Relaxed surfaces of Li2SiSSe2 (Cmc21)

Miller indices refer to the conventional cell with roughly a = 12.1 Å, b = 7.0 Å, c = 6.0 Å. A slab's termination, or an adsorbate's site, needn't be the most stable one. Unless it was free, the lattice is the bulk crystal's, which may come from another functional.

A (100) slab (8 Li, 4 S, 8 Se and 4 Si atoms), relaxed in r2SCAN:
24
Lattice="6.0433 0 0 0 7.0236 0 0 0 24.1297" pbc="T T F"
Se 0.593 2.026 6.994
Se 3.614 4.997 6.994
Li 3.05 2.533 7.391
Li 0.029 4.49 7.391
Si 0.129 1.113 8.95
Si 3.151 5.91 8.95
S 3.945 0.936 9.078
S 0.923 6.087 9.078
Se 0.706 2.194 10.807
Se 3.728 4.83 10.807
Li 3.233 2.335 11.023
Li 0.212 4.689 11.023
Li 0.212 1.177 13.106
Li 3.233 5.846 13.106
Se 3.728 1.318 13.322
Se 0.706 5.705 13.322
S 0.923 2.576 15.052
S 3.945 4.448 15.052
Si 3.151 2.398 15.179
Si 0.129 4.625 15.179
Li 0.029 0.978 16.739
Li 3.05 6.045 16.739
Se 3.614 1.486 17.135
Se 0.593 5.538 17.135
